Relaxed structures: Zr3TaNb8

Biaxial strain was applied to Zr3TaNb8 in the (10-10) plane. Positive strain is tensile. Indices refer to the conventional cell of the ordered crystal (R3m). On the cubic axes of the simpler crystal in which Zr and Ta aren't told apart, (10-10) is of the type {211}. The atoms and the rest of the lattice relaxed, so that the only stress is the imposed one.

Zr3TaNb8 (R3m), relaxed in r2SCAN+D3(BJ):
{"group": "R3m", "cell": {"a": 5.471, "c": 26.897}, "sites": [["Nb", "3a", 0, 0, 0.1863], ["Nb", "3a", 0, 0, 0.6873], ["Nb", "9b", 0.0018, 0.5009, 0.9386], ["Nb", "9b", 0.1674, 0.3348, 0.7686], ["Ta", "3a", 0, 0, 0.3745], ["Zr", "3a", 0, 0, 0.0006], ["Zr", "3a", 0, 0, 0.4979], ["Zr", "3a", 0, 0, 0.8742]]}

Zr3TaNb8 (R3m), -0.5% biaxial strain in the (10-10) plane, relaxed in r2SCAN:
{"group": "Cm", "cell": {"a": 9.6, "b": 5.477, "c": 9.524, "beta": 109.64}, "sites": [["Nb", "2a", 0.1864, 0, 0.5588], ["Nb", "2a", 0.1875, 0.5, 0.062], ["Nb", "2a", 0.4361, 0.5, 0.3055], ["Nb", "2a", 0.4377, 0, 0.8161], ["Nb", "4b", 0.185, 0.2489, 0.3059], ["Nb", "4b", 0.189, 0.2485, 0.8161], ["Ta", "2a", 0.3744, 0, 0.1234], ["Zr", "2a", 0.0004, 0, 0.0019], ["Zr", "2a", 0.3742, 0.5, 0.6226], ["Zr", "2a", 0.4978, 0, 0.4932]]}

Zr3TaNb8 (R3m), -0.5% biaxial strain in the (10-10) plane, relaxed in PBEsol:
{"group": "Cm", "cell": {"a": 9.509, "b": 5.427, "c": 9.428, "beta": 109.7}, "sites": [["Nb", "2a", 0.0624, 0.5, 0.1849], ["Nb", "2a", 0.0638, 0, 0.6936], ["Nb", "2a", 0.3126, 0, 0.9382], ["Nb", "2a", 0.3136, 0.5, 0.4409], ["Nb", "4b", 0.3113, 0.2513, 0.1848], ["Nb", "4b", 0.3148, 0.2509, 0.6934], ["Ta", "2a", 0.1255, 0.5, 0.8764], ["Zr", "2a", 0.0019, 0.5, 0.506], ["Zr", "2a", 0.1259, 0, 0.3774], ["Zr", "2a", 0.4997, 0.5, 0.9987]]}

Zr3TaNb8 (R3m), -0.5% biaxial strain in the (10-10) plane, relaxed in HSE06:
{"group": "Cm", "cell": {"a": 9.568, "b": 5.454, "c": 9.498, "beta": 109.52}, "sites": [["Nb", "2a", 0.0621, 0.5, 0.1831], ["Nb", "2a", 0.0639, 0, 0.6952], ["Nb", "2a", 0.3125, 0, 0.9375], ["Nb", "2a", 0.3135, 0.5, 0.4421], ["Nb", "4b", 0.3108, 0.2518, 0.1832], ["Nb", "4b", 0.3152, 0.2513, 0.6946], ["Ta", "2a", 0.1259, 0.5, 0.8768], ["Zr", "2a", 0.0022, 0.5, 0.5075], ["Zr", "2a", 0.1257, 0, 0.3773], ["Zr", "2a", 0.4995, 0.5, 0.9975]]}

Zr3TaNb8 (R3m), +0.5% biaxial strain in the (10-10) plane, relaxed in r2SCAN:
{"group": "Cm", "cell": {"a": 9.47, "b": 5.532, "c": 9.594, "beta": 109.2}, "sites": [["Nb", "2a", 0.1861, 0, 0.5587], ["Nb", "2a", 0.1871, 0.5, 0.062], ["Nb", "2a", 0.4359, 0.5, 0.3058], ["Nb", "2a", 0.4378, 0, 0.8162], ["Nb", "4b", 0.1847, 0.2486, 0.3053], ["Nb", "4b", 0.1893, 0.2486, 0.8163], ["Ta", "2a", 0.3747, 0, 0.1236], ["Zr", "2a", 0.0009, 0, 0.0021], ["Zr", "2a", 0.3743, 0.5, 0.6226], ["Zr", "2a", 0.4977, 0, 0.4933]]}

Zr3TaNb8 (R3m), +0.5% biaxial strain in the (10-10) plane, relaxed in PBEsol:
{"group": "Cm", "cell": {"a": 9.388, "b": 5.482, "c": 9.495, "beta": 109.22}, "sites": [["Nb", "2a", 0.1863, 0, 0.559], ["Nb", "2a", 0.1871, 0.5, 0.0618], ["Nb", "2a", 0.436, 0.5, 0.3064], ["Nb", "2a", 0.4377, 0, 0.8154], ["Nb", "4b", 0.185, 0.2489, 0.3062], ["Nb", "4b", 0.1889, 0.2488, 0.8153], ["Ta", "2a", 0.3747, 0, 0.1238], ["Zr", "2a", 0.0007, 0, 0.0015], ["Zr", "2a", 0.3743, 0.5, 0.6226], ["Zr", "2a", 0.4979, 0, 0.4939]]}

Zr3TaNb8 (R3m), +0.5% biaxial strain in the (10-10) plane, relaxed in HSE06:
{"group": "Cm", "cell": {"a": 9.421, "b": 5.509, "c": 9.578, "beta": 109.26}, "sites": [["Nb", "2a", 0.1852, 0, 0.5578], ["Nb", "2a", 0.1875, 0.5, 0.0624], ["Nb", "2a", 0.4359, 0.5, 0.3055], ["Nb", "2a", 0.4379, 0, 0.8169], ["Nb", "4b", 0.1844, 0.2484, 0.3046], ["Nb", "4b", 0.1898, 0.2487, 0.8171], ["Ta", "2a", 0.375, 0, 0.1235], ["Zr", "2a", 0.0012, 0, 0.0026], ["Zr", "2a", 0.3742, 0.5, 0.6228], ["Zr", "2a", 0.4972, 0, 0.4926]]}

Zr3TaNb8 (R3m), +1% biaxial strain in the (10-10) plane, relaxed in r2SCAN:
{"group": "Cm", "cell": {"a": 9.407, "b": 5.559, "c": 9.63, "beta": 109.0}, "sites": [["Nb", "2a", 0.186, 0, 0.5586], ["Nb", "2a", 0.1869, 0.5, 0.062], ["Nb", "2a", 0.4358, 0.5, 0.3061], ["Nb", "2a", 0.4378, 0, 0.8162], ["Nb", "4b", 0.1845, 0.2485, 0.305], ["Nb", "4b", 0.1895, 0.2487, 0.8164], ["Ta", "2a", 0.3749, 0, 0.1238], ["Zr", "2a", 0.0011, 0, 0.0022], ["Zr", "2a", 0.3743, 0.5, 0.6227], ["Zr", "2a", 0.4976, 0, 0.4933]]}

Zr3TaNb8 (R3m), +1% biaxial strain in the (10-10) plane, relaxed in PBEsol:
{"group": "Cm", "cell": {"a": 9.33, "b": 5.509, "c": 9.527, "beta": 108.96}, "sites": [["Nb", "2a", 0.1863, 0, 0.559], ["Nb", "2a", 0.1869, 0.5, 0.0618], ["Nb", "2a", 0.4359, 0.5, 0.3065], ["Nb", "2a", 0.4377, 0, 0.8154], ["Nb", "4b", 0.1849, 0.2488, 0.3059], ["Nb", "4b", 0.189, 0.2488, 0.8155], ["Ta", "2a", 0.3748, 0, 0.1239], ["Zr", "2a", 0.0009, 0, 0.0016], ["Zr", "2a", 0.3744, 0.5, 0.6226], ["Zr", "2a", 0.4978, 0, 0.4939]]}

Zr3TaNb8 (R3m), +1% biaxial strain in the (10-10) plane, relaxed in r2SCAN+D3(BJ):
{"group": "Cm", "cell": {"a": 9.35, "b": 5.526, "c": 9.574, "beta": 108.95}, "sites": [["Nb", "2a", 0.1858, 0, 0.5586], ["Nb", "2a", 0.1871, 0.5, 0.0619], ["Nb", "2a", 0.4358, 0.5, 0.3063], ["Nb", "2a", 0.4379, 0, 0.8161], ["Nb", "4b", 0.1845, 0.2486, 0.3052], ["Nb", "4b", 0.1895, 0.2488, 0.8161], ["Ta", "2a", 0.3749, 0, 0.1237], ["Zr", "2a", 0.0011, 0, 0.0019], ["Zr", "2a", 0.3742, 0.5, 0.6226], ["Zr", "2a", 0.4977, 0, 0.4937]]}

Zr3TaNb8 (R3m), +1% biaxial strain in the (10-10) plane, relaxed in HSE06:
{"group": "Cm", "cell": {"a": 9.35, "b": 5.536, "c": 9.619, "beta": 109.14}, "sites": [["Nb", "2a", 0.1843, 0, 0.5576], ["Nb", "2a", 0.1875, 0.5, 0.0624], ["Nb", "2a", 0.4359, 0.5, 0.3062], ["Nb", "2a", 0.4379, 0, 0.8169], ["Nb", "4b", 0.1843, 0.2481, 0.304], ["Nb", "4b", 0.19, 0.2488, 0.8172], ["Ta", "2a", 0.3756, 0, 0.1238], ["Zr", "2a", 0.0015, 0, 0.0026], ["Zr", "2a", 0.3742, 0.5, 0.6229], ["Zr", "2a", 0.4969, 0, 0.4927]]}

Zr3TaNb8 (R3m), +1% biaxial strain in the (10-10) plane, other dimensions held, relaxed in r2SCAN:
{"group": "Cm", "cell": {"a": 9.534, "b": 5.559, "c": 9.644, "beta": 109.24}, "sites": [["Nb", "2a", 0.186, 0, 0.5586], ["Nb", "2a", 0.1872, 0.5, 0.0621], ["Nb", "2a", 0.4359, 0.5, 0.3055], ["Nb", "2a", 0.4378, 0, 0.8167], ["Nb", "4b", 0.1846, 0.2485, 0.305], ["Nb", "4b", 0.1895, 0.2485, 0.8167], ["Ta", "2a", 0.3746, 0, 0.1235], ["Zr", "2a", 0.001, 0, 0.0024], ["Zr", "2a", 0.3743, 0.5, 0.6227], ["Zr", "2a", 0.4975, 0, 0.4929]]}

Zr3TaNb8 (R3m), +1% biaxial strain in the (10-10) plane, other dimensions held, relaxed in PBEsol:
{"group": "Cm", "cell": {"a": 9.448, "b": 5.509, "c": 9.545, "beta": 109.27}, "sites": [["Nb", "2a", 0.1863, 0, 0.559], ["Nb", "2a", 0.1871, 0.5, 0.0619], ["Nb", "2a", 0.436, 0.5, 0.3062], ["Nb", "2a", 0.4377, 0, 0.8157], ["Nb", "4b", 0.1849, 0.2489, 0.3059], ["Nb", "4b", 0.1891, 0.2487, 0.8157], ["Ta", "2a", 0.3747, 0, 0.1237], ["Zr", "2a", 0.0007, 0, 0.0018], ["Zr", "2a", 0.3743, 0.5, 0.6226], ["Zr", "2a", 0.4978, 0, 0.4936]]}

Zr3TaNb8 (R3m), +1% biaxial strain in the (10-10) plane, other dimensions held, relaxed in HSE06:
{"group": "Cm", "cell": {"a": 9.494, "b": 5.536, "c": 9.622, "beta": 109.2}, "sites": [["Nb", "2a", 0.1849, 0, 0.5576], ["Nb", "2a", 0.1876, 0.5, 0.0625], ["Nb", "2a", 0.4358, 0.5, 0.305], ["Nb", "2a", 0.4381, 0, 0.8178], ["Nb", "4b", 0.1842, 0.2481, 0.3041], ["Nb", "4b", 0.1902, 0.2485, 0.8177], ["Ta", "2a", 0.3749, 0, 0.1233], ["Zr", "2a", 0.0014, 0, 0.003], ["Zr", "2a", 0.3742, 0.5, 0.6229], ["Zr", "2a", 0.4969, 0, 0.492]]}
